Relaxed structures: amorphous SiO2/HfO2 with an oxide layer of 75% Ga and 25% Lu

Each slab has the added oxide between SiO2 below and HfO2 above. Learned potentials melted, quenched and relaxed it. DFT then relaxed only its middle, for up to 12 steps.

A slab (Ga6Hf24Lu2O108Si24), relaxed in r2SCAN:
164
Lattice="10.5 0 0 0 10.5 0 0 0 29" pbc="T T F"
O 6.974 1.133 5.376
O 1.548 0.157 5.6
O 4.211 0.313 5.556
O 9.504 0.503 5.566
O 8.792 3.213 5.566
Si 8.408 1.641 5.964
O 10.424 8.464 6.093
Si 5.689 0.572 6.226
O 9.564 5.928 6.214
Si 2.854 0.858 6.272
O 3.076 2.492 6.347
Si 0.152 10.073 6.259
Si 8.686 4.574 6.511
O 7.142 5.053 6.492
O 6.045 9.573 6.721
Si 9.586 7.378 6.991
O 4.683 4.481 7.109
O 8.088 7.968 7.09
O 5.433 1.809 7.263
Si 4.251 2.934 7.409
O 8.391 1.663 7.599
Si 5.97 5.375 7.556
O 5.741 6.997 7.635
Si 6.633 8.383 7.633
O 2.651 0.529 7.882
O 0.504 2.255 7.937
O 0.215 10.229 7.895
O 9.149 4.119 8.005
Si 9.465 2.589 8.401
Si 1.196 0.878 8.516
O 10.138 7.206 8.524
O 3.826 2.789 8.948
O 6.43 4.784 8.992
O 6.766 9.087 9.076
O 9.296 2.668 10.016
O 1.319 0.809 10.106
O 10.294 5.204 10.096
Si 10.17 6.809 10.073
Si 3.533 3.449 10.393
O 6.311 0.614 10.468
Si 6.092 9.482 10.474
Si 6.321 4.674 10.639
O 4.459 4.763 10.57
O 4.702 8.695 10.641
O 2.02 3.875 10.832
Si 9.369 4.108 10.827
O 1.032 7.396 10.77
O 8.938 7.4 10.903
O 7.96 4.805 11.091
O 6.342 3.096 11.286
O 6.07 6.191 11.361
Lu 3.963 6.877 11.369
O 3.95 2.394 11.503
Si 1.559 0.493 11.674
Si 6.648 1.582 11.717
O 6.941 9.042 11.825
Ga 7.497 7.209 11.916
O 3.088 0.1 12.086
O 0.706 9.693 12.096
O 10.152 3.82 12.215
Si 1.241 3.538 12.252
Si 1.12 8.107 12.261
O 1.326 1.922 12.434
O 8.03 1.328 12.574
Si 3.968 1.323 12.667
O 2.643 7.825 12.657
O 5.572 0.89 12.845
O 0.077 7.438 13.335
O 1.818 4.569 13.384
O 4.148 5.693 13.653
O 6.792 7.298 13.672
Lu 6.248 9.381 13.87
Si 8.584 1.191 14.12
O 3.547 1.875 14.073
O 10.181 0.865 14.188
Si 2.767 5.359 14.458
Ga 5.795 5.992 14.498
O 7.856 10.37 14.865
O 8.242 2.436 15.028
O 4.314 9.547 14.973
O 2.261 6.847 15.149
O 6.557 4.596 15.171
O 1.078 9.315 15.245
Hf 0.134 7.556 15.288
Si 0.573 0.339 15.435
Ga 3.813 0.799 15.518
Ga 6.694 2.968 15.778
O 2.717 4.485 15.826
Ga 3.589 8.044 15.777
O 8.758 7.994 15.794
O 1.907 1.164 15.889
O 5.164 7.009 15.945
O 5.362 1.689 16.05
O 10.439 5.9 16.598
O 10.128 0.447 16.755
Hf 8.522 9.755 16.869
Ga 1.335 4.75 16.965
O 0.589 3.078 17.541
O 3.675 0.296 17.575
O 10.291 8.356 17.617
O 6.846 0.143 17.668
O 6.877 2.951 17.684
O 3.711 8.07 17.666
Hf 1.974 1.566 17.927
O 7.19 5.677 17.924
O 7.289 8.187 17.903
O 3.593 2.781 17.955
Hf 8.949 6.75 17.955
Hf 5.564 6.913 17.962
Hf 5.369 1.502 18.128
O 1.832 5.031 18.782
O 4.979 5.326 19.019
O 9.226 5.125 19.117
O 8.873 10.18 19.08
O 1.662 10.476 19.11
Hf 7.209 4.058 19.241
Hf 3.467 9.298 19.247
Hf 0.027 3.703 19.408
Hf 3.508 4.103 19.42
Hf 0.11 9.142 19.4
Hf 6.953 9.519 19.441
O 5.202 0.059 19.64
O 5.38 8.004 19.738
O 8.813 2.733 19.834
O 5.457 2.819 19.829
O 9.044 7.69 19.836
O 1.825 2.606 19.865
O 1.897 8.065 19.875
O 0.123 3.86 21.488
O 3.616 3.86 21.485
O 7.127 3.858 21.488
O 0.122 9.108 21.481
O 3.619 9.107 21.48
O 7.127 9.107 21.482
O 0.12 1.331 21.682
O 3.618 1.331 21.68
O 7.124 1.33 21.677
O 0.119 6.579 21.68
O 3.622 6.58 21.68
O 7.12 6.578 21.676
Hf 1.869 2.447 21.971
Hf 5.37 2.444 21.964
Hf 8.872 2.448 21.969
Hf 1.869 7.694 21.962
Hf 5.372 7.694 21.965
Hf 8.871 7.696 21.963
Hf 0.119 5.109 23.073
Hf 3.619 5.108 23.072
Hf 7.12 5.11 23.071
Hf 0.12 10.356 23.068
Hf 3.619 10.355 23.067
Hf 7.122 10.359 23.067
O 1.872 3.812 23.447
O 5.367 3.813 23.435
O 8.875 3.814 23.446
O 1.873 9.059 23.437
O 5.371 9.062 23.435
O 8.873 9.062 23.438
O 1.869 1.002 23.497
O 5.371 1.003 23.489
O 8.87 1.005 23.496
O 1.869 6.255 23.494
O 5.372 6.256 23.497
O 8.866 6.257 23.494

A slab (Ga6Hf24Lu2O108Si24), relaxed in r2SCAN:
164
Lattice="10.5 0 0 0 10.5 0 0 0 29" pbc="T T F"
O 3.003 5.303 5.354
O 2.218 7.992 5.388
O 0.328 6.162 5.587
O 0.389 10.054 5.624
O 3.007 0.001 5.917
O 3.948 2.685 5.908
Si 1.937 6.441 5.892
O 8.006 0.011 6.045
O 5.602 4.932 6.134
O 9.13 8.247 6.113
Si 1.809 9.397 6.15
Si 4.059 4.326 6.2
O 8.254 5.712 6.352
Si 9.46 9.825 6.408
Si 9.542 6.713 6.465
Si 3.913 1.186 6.627
O 5.473 0.71 6.783
Si 6.841 5.403 7.132
Si 6.946 0.243 7.289
O 2.064 6.485 7.518
O 3.537 4.511 7.681
O 1.465 8.93 7.713
O 9.767 10.467 7.898
O 6.519 6.773 7.955
O 10.076 6.903 7.992
O 3.166 1.264 8.072
O 7.665 1.368 8.24
O 7.048 4.171 8.187
O 6.835 9.361 8.159
Si 1.074 7.456 8.353
Si 9.141 1.09 8.914
Si 6.793 7.977 9.014
O 10.055 2.446 9.15
O 1.245 4.463 9.213
Si 2.879 4.519 9.168
Si 3.621 1.576 9.579
O 5.256 1.436 9.688
Si 7.594 4.264 9.743
O 9.15 4.678 9.821
O 5.39 8.325 9.843
O 3.331 3.134 9.926
O 1.329 7.441 9.923
Si 10.487 3.765 9.96
O 3.381 5.84 9.993
O 7.857 7.62 10.151
O 9.11 0.31 10.335
O 2.988 0.467 10.537
O 7.286 2.84 10.516
O 6.813 5.32 10.673
Si 2.446 6.825 10.925
Si 5.932 2.128 10.96
Si 7.32 6.679 11.413
O 3.309 8.359 11.402
Si 5.094 8.481 11.425
O 0.936 9.721 11.389
O 0.334 3.385 11.472
Si 2.491 9.956 11.688
Si 9.925 10.303 11.65
O 5.949 7.274 12.081
O 1.949 6.12 12.204
O 5.278 9.831 12.216
O 5.178 2.144 12.286
O 9.098 9.114 12.294
O 8.534 6.577 12.447
O 10.081 1.073 12.62
Si 10.31 2.673 12.86
O 2.813 0.03 13.153
O 8.938 3.379 13.282
Si 9.09 7.859 13.341
O 1.086 2.742 13.873
Hf 5.046 0.498 13.963
O 0.068 7.574 13.954
O 6.722 1.326 14.251
Lu 1.68 5.631 14.287
Ga 1.985 1.23 14.446
O 8.023 8.201 14.451
Ga 7.747 2.748 14.552
O 3.696 1.883 14.884
O 6.441 4.107 14.951
O 3.552 4.97 15.103
O 2.446 7.58 15.092
O 5.558 6.836 15.217
O 0.844 0.005 15.305
Ga 0.895 8.536 15.393
O 4.985 9.988 15.641
Si 6.479 5.605 15.715
O 9.027 2.462 15.865
Ga 3.872 6.679 15.915
O 0.783 5.097 16.043
O 8.015 6.01 15.973
Hf 4.517 3.421 16.084
Ga 9.716 0.788 16.317
O 8.328 10.186 16.265
Hf 8.272 8.27 16.408
Lu 9.348 4.478 16.767
O 10.249 8.196 16.796
O 5.707 5.096 17.089
O 5.613 2.124 17.303
Hf 5.039 0.113 17.534
O 3.232 3.693 17.528
O 3.136 6.512 17.608
O 3.197 0.939 17.806
O 0.23 3.4 17.85
O 6.904 7.642 17.805
O 0.123 0.77 17.904
Hf 1.576 4.999 18.086
O 10.23 5.939 18.215
Ga 1.732 0.026 18.403
O 7.832 3.832 18.459
O 6.777 0.039 18.605
O 4.587 9.047 18.726
O 1.639 8.797 18.883
Hf 6.611 5.377 18.97
Hf 6.799 2.162 19.197
Hf 10.356 7.613 19.203
O 8.913 8.975 19.227
Hf 3.545 2.666 19.328
Hf 3.394 7.598 19.299
Hf 0.017 2.278 19.38
O 5.367 3.799 19.508
Hf 7.02 8.673 19.467
O 1.818 3.723 19.671
O 8.655 1.56 19.838
O 1.662 6.445 19.789
O 8.235 6.466 19.827
O 5.139 6.588 19.82
O 1.685 1.177 19.878
O 4.985 1.266 19.855
O 10.357 7.733 21.45
O 3.35 2.485 21.469
O 6.847 2.486 21.466
O 10.348 2.487 21.466
O 3.35 7.732 21.453
O 6.854 7.736 21.452
O 6.852 5.206 21.645
O 10.352 5.205 21.65
O 3.353 5.203 21.652
O 3.352 10.458 21.657
O 6.85 10.459 21.66
O 10.353 10.459 21.654
Hf 1.602 1.074 21.948
Hf 8.602 1.075 21.95
Hf 1.603 6.32 21.933
Hf 5.102 6.322 21.931
Hf 8.602 6.324 21.931
Hf 5.101 1.075 21.953
Hf 6.851 3.741 23.046
Hf 10.35 3.739 23.048
Hf 3.351 8.981 23.041
Hf 6.852 8.983 23.042
Hf 10.354 8.982 23.038
Hf 3.352 3.738 23.051
O 1.597 2.44 23.423
O 5.103 2.443 23.426
O 8.599 2.445 23.422
O 1.601 7.684 23.408
O 5.105 7.69 23.404
O 8.604 7.691 23.404
O 1.602 4.883 23.466
O 5.103 4.887 23.466
O 8.599 4.889 23.465
O 1.602 10.127 23.47
O 5.098 10.13 23.475
O 8.605 10.131 23.471

A slab (Ga6Hf24Lu2O108Si24), relaxed in r2SCAN:
164
Lattice="10.5 0 0 0 10.5 0 0 0 28" pbc="T T F"
O 5.545 3.432 5.121
O 0.218 3.483 5.116
O 7.656 1.917 5.19
O 2.867 2.865 5.155
O 0.972 0.906 5.253
O 0.403 8.743 5.31
O 8.999 10.304 5.31
O 10.279 6.094 5.427
O 8.203 4.44 5.526
Si 1.363 2.436 5.643
Si 7.058 3.302 5.738
O 2.228 7.192 5.839
Si 0.024 10.211 5.831
Si 9.795 4.607 5.877
Si 4.264 2.882 6.001
Si 7.805 0.562 6.055
Si 0.621 7.326 6.05
O 6.435 10.212 6.051
O 4.045 9.175 6.3
O 4.459 1.349 6.529
Si 3.308 7.849 6.848
Si 5.028 10.358 6.833
O 4.31 6.599 7.138
O 1.403 2.57 7.265
O 6.815 3.069 7.309
O 4.238 3.925 7.258
O 10.083 4.404 7.488
O 0.079 10.281 7.469
O 8.265 0.832 7.6
O 0.199 7.421 7.635
O 2.075 5.135 7.67
Si 3.682 5.298 7.892
Si 1.043 3.939 8.065
O 2.537 8.238 8.237
O 5.268 10.115 8.412
Si 9.358 0.05 8.521
Si 6.752 3.133 8.911
Si 1.173 7.737 8.906
O 8.529 9.219 8.951
O 7.238 4.567 9.39
O 4.035 5.476 9.466
O 1.298 3.707 9.615
O 9.806 0.985 9.755
O 6.327 1.986 9.802
O 0.434 8.783 9.867
Si 5.026 9.545 9.93
O 1.839 6.723 10.018
O 7.31 7.072 10.02
O 4.346 8.053 9.99
Si 7.793 8.591 10.248
Si 3.475 6.733 10.344
Si 7.636 5.585 10.613
O 6.478 9.434 10.632
O 9.247 5.573 10.782
O 4.086 10.416 10.954
Si 1.751 3.474 11.159
Si 10.196 1.136 11.312
Si 10.499 8.864 11.435
O 3.283 3.142 11.533
O 8.872 8.684 11.476
O 0.729 2.297 11.608
O 6.809 5.242 11.949
O 3.599 6.467 11.922
O 0.488 10.326 11.875
O 1.385 4.74 12.075
O 8.88 1.196 12.254
Hf 10.426 5.949 12.297
O 0.623 7.829 12.459
Si 4.053 10.394 12.572
O 3.02 0.973 13.223
O 3.848 8.862 13.182
O 5.495 0.266 13.262
Ga 3.626 2.887 13.293
Si 3.818 7.193 13.34
O 9.363 5.143 13.621
Ga 6.421 5.316 13.712
O 5.35 6.914 13.835
Si 9.102 1.223 13.879
O 5.33 3.28 13.902
Ga 6.197 1.685 14.315
O 10.432 2.068 14.255
O 7.937 2.281 14.357
Ga 1.566 1.281 14.547
O 2.821 6.723 14.485
O 9.147 10.24 14.561
O 2.498 2.917 14.774
Lu 5.692 9.013 14.813
Ga 10.468 8.968 15.105
O 1.565 9.984 15.057
Lu 9.219 3.968 15.234
O 0.135 7.151 15.191
O 7.301 5.319 15.268
O 6.492 0.377 15.605
O 7.462 8.242 15.589
Hf 1.713 6.437 16.142
O 0.727 4.539 16.314
O 4.365 8.99 16.513
O 1.233 1.39 16.68
O 3.751 1.477 16.779
O 3.321 4.991 16.839
O 9.678 8.974 16.821
O 8.955 1.652 16.873
Hf 2.328 3.179 16.893
Hf 7.735 6.728 16.9
Hf 7.921 10.115 16.935
Hf 2.531 10.173 17.006
O 8.747 4.897 17.128
O 1.835 8.291 17.067
O 5.946 6.412 17.619
Ga 7.644 2.597 17.848
O 6.024 3.431 17.888
O 6.932 8.698 17.992
O 6.745 0.949 18.142
O 0.962 6.44 18.226
Hf 4.679 5.013 18.31
Hf 5.024 8.343 18.316
Hf 10.427 1.374 18.365
Hf 4.905 1.575 18.392
Hf 10.284 4.861 18.378
Hf 0.166 8.369 18.442
O 0.994 3.19 18.493
O 1.201 10.22 18.585
O 8.974 6.875 18.73
O 3.65 3.216 18.818
O 3.964 10.191 18.789
O 3.824 6.782 18.923
O 9.094 10.301 18.861
O 8.974 3.13 18.971
O 4.955 1.488 20.512
O 10.206 1.489 20.514
O 4.957 4.99 20.515
O 10.207 4.99 20.515
O 4.957 8.489 20.515
O 10.207 8.489 20.514
O 2.428 1.487 20.709
O 7.678 1.486 20.708
O 2.428 4.985 20.709
O 7.679 4.986 20.71
O 2.429 8.484 20.71
O 7.678 8.486 20.71
Hf 3.542 3.235 20.997
Hf 8.793 3.235 20.998
Hf 3.543 6.736 20.999
Hf 8.793 6.737 20.998
Hf 3.541 10.236 20.997
Hf 8.792 10.236 20.997
Hf 0.956 1.485 22.098
Hf 6.205 1.484 22.098
Hf 0.956 4.984 22.1
Hf 6.207 4.984 22.099
Hf 0.957 8.483 22.099
Hf 6.206 8.484 22.098
O 2.102 3.235 22.523
O 4.911 3.238 22.47
O 7.352 3.234 22.522
O 10.16 3.238 22.472
O 2.101 6.732 22.522
O 4.91 6.739 22.473
O 7.351 6.734 22.522
O 10.16 6.74 22.474
O 2.102 10.234 22.52
O 4.91 10.24 22.471
O 7.352 10.234 22.52
O 10.161 10.238 22.471

A slab (Ga6Hf24Lu2O108Si24), relaxed in r2SCAN:
164
Lattice="10.5 0 0 0 10.5 0 0 0 29" pbc="T T F"
O 1.528 5.65 5.379
O 10.086 7.745 5.479
O 4.692 8.739 5.52
O 2.846 0.21 5.628
O 2.357 2.89 5.58
O 7.409 8.107 5.567
O 0.362 1.265 5.654
O 3.949 4.829 6.004
O 2.122 8.178 5.999
O 8.904 10.155 6.048
Si 1.901 1.433 6.142
Si 2.369 4.428 6.134
Si 0.961 7.053 6.061
Si 8.849 8.543 6.2
Si 3.306 9.261 6.226
O 8.444 2.309 6.28
O 6.804 4.389 6.293
Si 5.981 8.136 6.33
Si 9.491 1.085 6.5
Si 5.364 5.053 6.774
O 5.612 6.641 6.814
Si 8.04 3.655 7.103
O 9.398 4.539 7.355
O 1.598 4.3 7.59
O 0.579 6.617 7.578
O 6.166 9.104 7.638
O 1.927 1.31 7.775
O 8.875 8.168 7.774
O 3.611 9.394 7.826
O 9.86 1.13 8.087
Si 0.256 5.11 8.093
O 5.057 4.369 8.205
O 7.438 3.297 8.58
Si 4.966 9.235 8.717
Si 0.757 1.27 8.892
Si 6.095 3.829 9.306
Si 8.911 8.071 9.387
O 0.427 5.002 9.639
O 5.205 0.017 9.663
O 4.674 7.993 9.761
O 7.536 7.35 9.912
O 0.729 0.037 9.993
O 0.743 2.482 9.96
O 5.239 2.73 10.079
O 10.139 7.289 10.053
O 8.853 9.546 10.079
O 6.496 5.021 10.304
Si 7.448 6.126 10.937
Si 0.058 5.83 10.959
Si 10.019 10.151 10.996
O 2.846 3.395 11.129
Si 5.418 0.194 11.26
O 8.948 5.535 11.275
Si 4.315 2.812 11.402
Si 1.264 3.07 11.401
Si 4.304 8.052 11.359
O 6.885 0.768 11.513
O 2.772 8.609 11.558
O 4.339 1.241 11.919
O 0.404 4.345 11.934
O 1.077 6.628 11.964
O 5.244 9.247 11.979
O 8.314 2.969 12.066
O 0.191 9.113 12.087
O 9.33 0.543 12.211
O 4.442 6.686 12.168
Si 1.489 8.106 12.352
Si 7.957 1.481 12.472
O 5.096 3.639 12.519
O 7.109 6.264 12.506
O 1.246 1.976 12.613
Hf 8.606 4.626 13.213
Hf 5.445 5.573 13.544
O 7.378 1.442 14.01
O 1.434 8.397 13.957
O 8.242 9.008 14.138
O 6.963 4.286 14.225
Hf 10.067 9.56 14.163
Ga 0.706 2.247 14.293
Lu 5.343 2.483 14.422
O 9.658 3.342 14.533
O 9.513 5.924 14.507
O 4.275 4.383 14.719
O 10.255 0.827 14.999
O 5.755 6.874 15.004
O 3.726 1.192 15.109
Hf 6.833 8.437 15.394
O 1.491 3.41 15.531
O 1.704 6.022 15.512
Ga 2.891 4.636 15.748
O 5.528 9.874 15.655
Hf 10.432 4.83 15.801
Ga 1.58 7.822 15.802
Lu 8.251 2.154 15.895
O 10.401 8.681 15.989
Si 4.057 10.421 15.994
O 2.973 9.135 16.13
O 6.218 2.755 16.412
O 8.897 4.079 16.914
O 7.815 8.328 17.046
O 3.706 4.541 17.413
O 8.348 0.612 17.534
O 3.981 0.248 17.641
O 1.629 7.492 17.814
Hf 9.425 9.248 17.751
Hf 5.754 3.976 17.976
O 0.73 4.868 17.95
O 0.826 10.266 18.005
Hf 2.632 9.16 18.213
Ga 2.347 4.089 18.573
Ga 9.118 3.997 18.719
O 7.4 3.18 18.947
O 2.252 2.374 19.116
O 9.828 7.859 19.067
O 3.998 8.092 19.083
O 4.789 2.877 19.154
O 9.791 2.398 19.274
Hf 7.892 1.249 19.408
O 5.729 5.434 19.444
Hf 0.587 6.448 19.364
Hf 0.741 1.089 19.485
Hf 4.251 1.106 19.476
Ga 4.281 6.465 19.683
O 6.079 0.339 19.843
O 9.591 5.221 19.947
O 2.589 5.449 19.878
O 9.434 10.451 19.906
O 2.555 10.398 19.953
O 0.777 1.225 21.586
O 4.278 1.224 21.588
O 7.78 1.226 21.587
O 0.78 6.473 21.585
O 4.279 6.474 21.583
O 7.778 6.476 21.585
O 0.782 3.948 21.781
O 4.28 3.947 21.782
O 7.78 3.949 21.781
O 0.785 9.199 21.783
O 4.281 9.197 21.783
O 7.78 9.199 21.782
Hf 2.531 5.062 22.069
Hf 6.031 5.063 22.069
Hf 9.531 5.062 22.068
Hf 2.533 10.312 22.073
Hf 6.031 10.313 22.072
Hf 9.532 10.312 22.07
Hf 0.781 2.476 23.17
Hf 4.281 2.477 23.172
Hf 7.781 2.477 23.17
Hf 0.782 7.726 23.169
Hf 4.28 7.725 23.17
Hf 7.78 7.726 23.169
O 2.529 1.184 23.542
O 6.03 1.184 23.542
O 9.531 1.18 23.542
O 2.533 6.434 23.539
O 6.029 6.433 23.54
O 9.53 6.431 23.54
O 2.531 3.625 23.599
O 6.031 3.624 23.596
O 9.531 3.622 23.593
O 2.531 8.874 23.601
O 6.03 8.874 23.598
O 9.531 8.87 23.593

A slab (Ga6Hf24Lu2O108Si24), relaxed in r2SCAN:
164
Lattice="10.5 0 0 0 10.5 0 0 0 29" pbc="T T F"
O 2.196 9.582 5.403
O 3.457 1.497 5.542
O 4.907 9.695 5.561
O 2.229 6.995 5.688
O 3.56 4.339 5.785
O 10.252 8.343 5.918
Si 3.481 10.419 5.973
Si 1.383 8.343 6.122
O 7.583 8.795 6.173
Si 3.714 2.834 6.472
Si 2.72 5.62 6.452
Si 6.082 9.27 6.638
O 10.402 2.577 6.683
O 9.355 0.16 6.758
O 1.267 4.969 6.772
Si 9.071 9.065 6.829
O 5.261 2.635 6.992
Si 0.986 3.529 7.446
O 6.335 0.138 7.453
Si 9.438 1.567 7.539
O 5.471 8.047 7.502
O 2.467 2.821 7.569
O 3.37 10.364 7.613
O 7.912 2.169 7.691
O 3.667 6.087 7.698
O 1.453 8.596 7.728
Si 6.341 1.71 7.808
O 9.073 8.654 8.418
Si 4.519 7.212 8.51
Si 2.511 9.425 8.631
O 0.241 3.894 8.82
O 10.253 1.353 8.933
O 9.43 6.233 9.158
O 3.45 8.221 9.221
O 5.713 1.966 9.307
Si 9.079 7.679 9.681
O 5.386 6.735 9.766
O 1.703 10.2 9.764
Si 0.016 5.13 9.867
O 3.925 4.057 9.977
O 1.615 5.59 10.098
Si 0.559 0.767 10.186
O 7.644 7.655 10.338
Si 4.918 2.829 10.421
O 1.333 1.986 10.852
Si 2.852 4.924 10.908
Si 6.19 7.541 10.927
O 10.048 8.149 10.896
O 10.096 0.172 11.343
O 3.952 1.865 11.346
O 9.918 4.76 11.293
O 6.085 3.401 11.412
O 5.839 9.083 11.399
O 3.641 6.02 11.754
Si 2.475 2.29 11.925
O 6.887 0.964 11.974
Si 9.748 9.262 12.036
O 2.351 3.898 12.076
O 6.094 6.669 12.281
Si 6.762 2.478 12.55
Si 6.736 9.936 12.465
O 8.22 9.283 12.574
Si 4.619 6.431 12.964
O 8.079 3.078 13.235
Lu 9.568 4.63 13.345
O 0.169 8.916 13.328
O 2.285 1.618 13.372
O 3.93 7.785 13.482
O 5.878 2.432 13.914
O 6.038 9.909 13.966
O 4.878 5.503 14.233
O 10.197 6.45 14.499
O 10.417 3.249 14.563
Si 0.086 8.009 14.663
Ga 4.597 8.822 14.713
Lu 4.136 1.608 14.78
Ga 1.503 2.643 14.808
O 3.136 3.484 15.002
O 3.417 10.147 14.971
O 8.149 4.826 15.207
O 8.211 0.814 15.348
Hf 7.397 2.909 15.38
O 1.374 8.365 15.59
O 9.248 8.406 15.578
Hf 4.012 4.971 15.923
Ga 6.646 10.234 15.89
O 2.214 5.848 16.123
O 2.081 1.519 16.212
O 5.657 8.62 16.219
Ga 2.007 10.124 16.178
O 5.756 1.295 16.27
O 5.811 3.841 16.327
Hf 8.818 6.299 16.282
Ga 9.223 10.143 16.349
O 0.309 10.268 17.176
Hf 2.179 7.298 17.397
O 7.723 9.718 17.377
O 7.896 2.828 17.473
O 4.221 6.545 17.514
O 3.021 9.217 17.508
O 9.808 5.37 17.634
O 7.263 6.559 17.563
O 3.703 3.844 17.765
O 0.134 2.789 17.91
Ga 5.713 7.621 17.933
Hf 5.521 2.535 17.985
O 3.904 1.352 18.26
Hf 2.063 2.428 18.255
O 0.348 7.721 18.329
Si 9.16 2.565 18.512
O 9.124 1.021 19.078
O 2.165 6.161 19.136
O 5.534 9.068 19.249
Hf 0.329 9.726 19.203
Hf 3.616 10.144 19.243
O 1.768 0.76 19.297
O 6.285 1.264 19.277
Hf 3.903 5.161 19.345
Hf 7.456 10.257 19.309
Hf 7.345 5.335 19.377
Hf 0.081 5.91 19.386
O 5.66 3.843 19.62
O 5.625 6.376 19.59
O 8.891 3.684 19.704
O 2.251 3.639 19.829
O 9.056 9.049 19.838
O 2.11 8.859 19.854
O 8.835 6.417 20
O 0.318 4.866 21.425
O 3.817 4.865 21.426
O 7.319 4.867 21.425
O 0.317 10.114 21.407
O 3.814 10.113 21.407
O 7.316 10.114 21.409
O 0.319 2.343 21.616
O 3.822 2.341 21.615
O 7.321 2.343 21.617
O 0.318 7.588 21.608
O 3.819 7.589 21.61
O 7.318 7.588 21.609
Hf 2.071 3.457 21.912
Hf 5.57 3.457 21.912
Hf 9.069 3.459 21.911
Hf 2.068 8.706 21.892
Hf 5.569 8.705 21.891
Hf 9.069 8.704 21.892
Hf 0.319 0.868 22.995
Hf 3.82 0.867 22.995
Hf 7.32 0.868 22.996
Hf 0.318 6.124 23.005
Hf 3.818 6.125 23.006
Hf 7.318 6.125 23.006
O 2.07 2.018 23.431
O 5.572 2.018 23.434
O 9.07 2.017 23.433
O 2.067 4.833 23.38
O 5.568 4.833 23.38
O 9.067 4.833 23.381
O 2.067 7.274 23.425
O 5.568 7.275 23.427
O 9.068 7.274 23.427
O 2.07 10.08 23.36
O 5.567 10.079 23.358
O 9.072 10.078 23.36

A slab (Ga6Hf24Lu2O108Si24), relaxed in r2SCAN:
164
Lattice="10.5 0 0 0 10.5 0 0 0 29" pbc="T T F"
O 2.8 1.732 5.329
O 3.78 4.45 5.422
O 2.109 9.531 5.562
O 5.702 6.305 5.677
O 2.849 6.98 5.754
Si 3.501 2.99 6.112
Si 4.111 5.93 6.073
O 8.087 7.658 6.148
Si 2.239 0.499 6.26
Si 1.842 8.138 6.403
Si 7.133 6.383 6.55
O 0.204 7.961 6.46
O 4.866 2.257 6.602
O 8.111 5.045 6.55
O 0.777 1.049 6.687
O 9.102 10.183 6.665
Si 9.228 8.556 6.917
O 8.94 2.442 6.975
Si 9.775 1.052 7.274
O 2.535 3.349 7.376
O 3.264 0.193 7.541
Si 8.142 3.76 7.575
O 4.159 5.885 7.697
O 6.579 3.515 7.853
O 2.259 8.384 7.972
Si 5.511 2.351 8.076
O 6.653 6.576 8.092
O 4.837 8.443 8.106
Si 3.508 9.333 8.435
Si 5.133 6.892 8.54
O 8.918 8.432 8.508
O 6.283 1.079 8.722
O 9.939 0.973 8.894
Si 2.794 3.078 8.945
O 4.367 2.756 9.145
O 8.663 4.085 9.086
O 1.873 1.81 9.326
O 2.371 4.282 9.94
Si 0.471 1.455 10.042
Si 8.418 8.666 10.029
O 3.626 9.756 10.006
O 4.872 6.706 10.113
Si 6.881 0.952 10.23
O 7.828 10.152 10.229
O 7.237 7.635 10.476
Si 8.835 3.442 10.565
O 7.692 2.257 10.724
O 10.303 2.773 10.682
O 0.773 0.413 11.232
O 5.588 0.714 11.185
Si 5.84 7.365 11.211
O 9.54 8.409 11.194
Si 4.461 10.077 11.375
Si 2.586 4.072 11.541
O 8.805 4.598 11.652
O 2.899 2.535 11.895
O 5.274 8.749 11.851
O 3.789 5.006 12.04
Ga 2.052 1.019 12.346
O 1.304 4.518 12.448
O 5.933 6.561 12.599
O 3.477 10.369 12.628
Si 9.187 8.308 12.775
O 6.559 4.168 13.223
Ga 8.112 5.188 13.167
O 8.038 9.428 13.188
O 8.388 6.99 13.255
O 9.625 1.649 13.742
Hf 4.839 5.144 13.667
O 10.475 8.496 13.723
Ga 8.215 0.572 13.957
Si 1.429 4.623 14.049
O 6.692 1.56 14.131
O 1.678 1.057 14.198
Lu 6.407 8.037 14.19
O 0.834 6.065 14.399
O 2.963 4.349 14.598
Si 0.368 1.883 14.719
Si 0.928 7.644 14.738
O 2.37 8.27 14.672
O 0.583 3.483 14.802
Ga 6.924 3.308 14.898
Lu 3.286 10.077 15.012
O 8.216 4.79 15.075
O 4.944 6.659 15.12
O 5.409 9.672 15.076
O 5.29 4.064 15.382
O 8.336 0.095 15.767
Ga 5.957 0.822 15.781
O 4.155 1.446 15.831
Ga 3.779 3.191 15.947
O 7.612 7.507 15.923
O 0.151 1.441 16.27
O 0.275 7.677 16.266
O 6.941 2.295 16.542
Hf 8.37 5.731 16.911
O 2.441 6.285 16.901
Hf 4.47 6.067 17.008
Hf 8.053 9.075 17.041
Hf 8.742 1.727 17.36
O 8.862 3.732 17.45
Si 1.016 6.74 17.439
O 2.604 9.818 17.358
O 3.783 4.178 17.499
O 6.531 5.319 17.645
O 6.519 10.273 17.566
O 10.403 5.565 17.725
O 9.744 10.07 17.83
Hf 1.174 0.672 17.969
O 2.478 2.028 18.251
O 4.36 7.547 18.292
O 8.759 7.575 18.283
O 10.301 2.043 18.787
O 1.173 7.658 18.8
O 7.665 2.032 19.092
Hf 3.129 8.839 19.068
Hf 6.536 3.828 19.173
Hf 10.096 3.957 19.194
O 5.135 2.241 19.287
Hf 3.299 3.415 19.34
Hf 6.339 0.535 19.394
Hf 9.92 8.792 19.396
O 1.461 4.458 19.748
O 1.223 10.033 19.721
O 8.292 4.723 19.817
O 4.83 4.76 19.816
O 8.172 9.93 19.834
O 4.601 10.038 19.788
O 3.021 3.467 21.441
O 6.521 3.466 21.443
O 10.02 3.468 21.444
O 3.021 8.716 21.441
O 6.52 8.717 21.442
O 10.019 8.718 21.441
O 3.021 0.743 21.637
O 6.521 0.744 21.639
O 10.02 0.744 21.638
O 3.021 5.994 21.639
O 6.522 5.993 21.638
O 10.022 5.996 21.635
Hf 1.27 4.882 21.926
Hf 4.771 4.881 21.926
Hf 8.271 4.881 21.926
Hf 1.27 10.132 21.923
Hf 4.771 10.131 21.926
Hf 8.27 10.132 21.925
Hf 3.021 2.217 23.024
Hf 6.521 2.219 23.026
Hf 10.021 2.217 23.026
Hf 3.021 7.467 23.026
Hf 6.522 7.466 23.025
Hf 10.021 7.466 23.024
O 1.27 1.071 23.449
O 1.274 3.512 23.398
O 4.767 3.512 23.399
O 8.267 3.513 23.401
O 1.269 8.762 23.397
O 4.77 8.761 23.399
O 8.269 8.762 23.398
O 4.771 1.071 23.45
O 8.271 1.073 23.451
O 1.27 6.321 23.451
O 4.772 6.321 23.451
O 8.273 6.321 23.451
